Relaxed surfaces of CoNiO2 (R-3m)

Miller indices refer to the conventional cell with roughly a = 3.0 Å, c = 14.6 Å. A slab's termination, or an adsorbate's site, needn't be the most stable one. Unless it was free, the lattice is the bulk crystal's, which may come from another functional.

A (10-14) slab with O added as an adsorbate (8 Co, 8 Ni and 17 O atoms, net moment 10 μB), relaxed in r2SCAN+U with the first 8 atoms held:
33
Lattice="-5.9812 0 0 -2.9906 -5.9585 0 0 0 20.3743" pbc="T T F"
Co -7.481 -4.524 5.782
Co -4.492 -4.527 5.782
O -5.985 -3.012 5.773
O -2.994 -3.011 5.776
Ni -4.489 -1.536 5.817
Ni -1.499 -1.537 5.817
O -2.992 -0.052 5.78
O -5.983 -0.05 5.779
O -7.489 -4.495 7.9
O -4.479 -4.495 7.9
Co -5.984 -3.005 7.876
Co -2.994 -2.998 7.882
O -4.48 -1.496 7.868
O -1.507 -1.497 7.868
Ni -5.984 -0.017 7.875
Ni -2.994 -0.012 7.875
O -5.985 -5.952 9.962
Ni -7.476 -4.489 9.994
Ni -4.493 -4.489 9.994
O -5.984 -3.008 9.986
Co -4.489 -1.496 9.995
Co -1.499 -1.496 9.995
O -0.003 0 9.961
O -2.994 -3.008 10.11
O -7.475 -4.454 12.042
O -4.495 -4.454 12.042
Co -2.994 -5.922 12.101
Ni -5.984 -2.965 12.05
Ni -2.994 -3.003 12.129
O -4.498 -1.489 12.06
O -1.488 -1.488 12.06
Co -2.994 -0.028 12.114
O -2.994 -3.124 13.903

A (10-14) slab with O added as an adsorbate (8 Co, 8 Ni and 17 O atoms, net moment 8 μB), relaxed in r2SCAN+U with the first 8 atoms held:
33
Lattice="-5.9812 0 0 -2.9906 -5.9585 0 0 0 20.3743" pbc="T T F"
Co -7.481 -4.524 5.782
Co -4.492 -4.527 5.782
O -5.985 -3.012 5.773
O -2.994 -3.011 5.776
Ni -4.489 -1.536 5.817
Ni -1.499 -1.537 5.817
O -2.992 -0.052 5.78
O -5.983 -0.05 5.779
O -7.491 -4.494 7.901
O -4.478 -4.494 7.901
Co -5.984 -3.007 7.877
Co -2.994 -2.998 7.88
O -4.479 -1.497 7.867
O -1.509 -1.497 7.868
Ni -5.984 -0.016 7.876
Ni -2.994 -0.01 7.876
O -5.985 -5.954 9.962
O -2.994 -5.957 9.96
Ni -7.478 -4.487 9.999
Ni -4.491 -4.487 9.999
O -5.984 -3.007 9.985
Co -4.491 -1.495 9.992
Co -1.497 -1.495 9.992
O -2.994 -3.007 10.127
O -7.476 -4.453 12.046
O -4.495 -4.454 12.045
O -1.489 -1.491 12.05
Co -2.994 -5.914 12.101
Ni -5.984 -2.971 12.055
Ni -2.994 -2.976 12.135
O -4.496 -1.492 12.05
Co -2.993 -0.019 12.108
O -2.994 -2.965 13.862

A (10-14) slab with O2H added as an adsorbate (8 Co, 1 H, 8 Ni and 18 O atoms, net moment 7 μB), relaxed in r2SCAN+U with the first 8 atoms held:
35
Lattice="-5.9812 0 0 -2.9906 -5.9585 0 0 0 20.3743" pbc="T T F"
Co -7.481 -4.524 5.782
Co -4.492 -4.527 5.782
O -5.985 -3.012 5.773
O -2.994 -3.011 5.776
Ni -4.489 -1.536 5.817
Ni -1.499 -1.537 5.817
O -2.992 -0.052 5.78
O -5.983 -0.05 5.779
O -7.48 -4.498 7.903
O -4.488 -4.504 7.903
Co -5.983 -3.003 7.874
Co -2.995 -3.003 7.882
O -4.489 -1.494 7.867
O -1.498 -1.492 7.871
Ni -5.982 -0.017 7.874
Ni -2.996 -0.016 7.873
Ni -7.483 -4.479 9.996
Ni -4.486 -4.478 9.992
O -5.973 -2.994 10.005
O -3 -2.995 10.031
Co -4.484 -1.498 10.007
Co -1.502 -1.494 9.996
O -5.971 -0.004 9.97
O -3.011 -0.003 9.965
Co -5.957 -5.912 12.075
Co -3.02 -5.901 12.089
O -7.458 -4.47 12.072
O -4.512 -4.446 12.058
Ni -6.017 -2.978 12.052
O -1.488 -1.456 12.076
Ni -2.969 -2.994 12.154
O -4.532 -1.465 12.205
H -4.316 -1.658 13.594
O -3.046 -2.901 14.168
O -3.947 -2.005 14.545

A (10-14) slab (8 Co, 8 Ni and 16 O atoms, net moment 8 μB), relaxed in r2SCAN+U with the first 8 atoms held:
32
Lattice="-5.9812 0 0 -2.9906 -5.9585 0 0 0 20.3743" pbc="T T F"
Co -7.481 -4.524 5.782
Co -4.492 -4.527 5.782
O -5.985 -3.012 5.773
O -2.994 -3.011 5.776
Ni -4.489 -1.536 5.817
Ni -1.499 -1.537 5.817
O -2.992 -0.052 5.78
O -5.983 -0.05 5.779
O -7.48 -4.502 7.903
O -4.489 -4.503 7.903
Co -5.984 -3.005 7.875
Co -2.994 -3.005 7.876
O -4.489 -1.492 7.868
O -1.498 -1.492 7.87
Ni -5.984 -0.016 7.875
Ni -2.994 -0.016 7.875
O -5.987 -5.954 9.972
O -2.993 -5.954 9.972
Ni -7.48 -4.482 9.999
Ni -4.489 -4.482 10
O -5.982 -3.005 10.005
O -2.995 -3.004 10.005
Co -4.489 -1.493 9.999
Co -1.499 -1.493 9.998
Co -5.983 -5.93 12.092
Co -2.991 -5.933 12.094
O -7.478 -4.443 12.094
O -4.487 -4.449 12.095
Ni -5.984 -2.961 12.057
Ni -2.993 -2.962 12.059
O -4.49 -1.486 12.104
O -1.5 -1.486 12.098
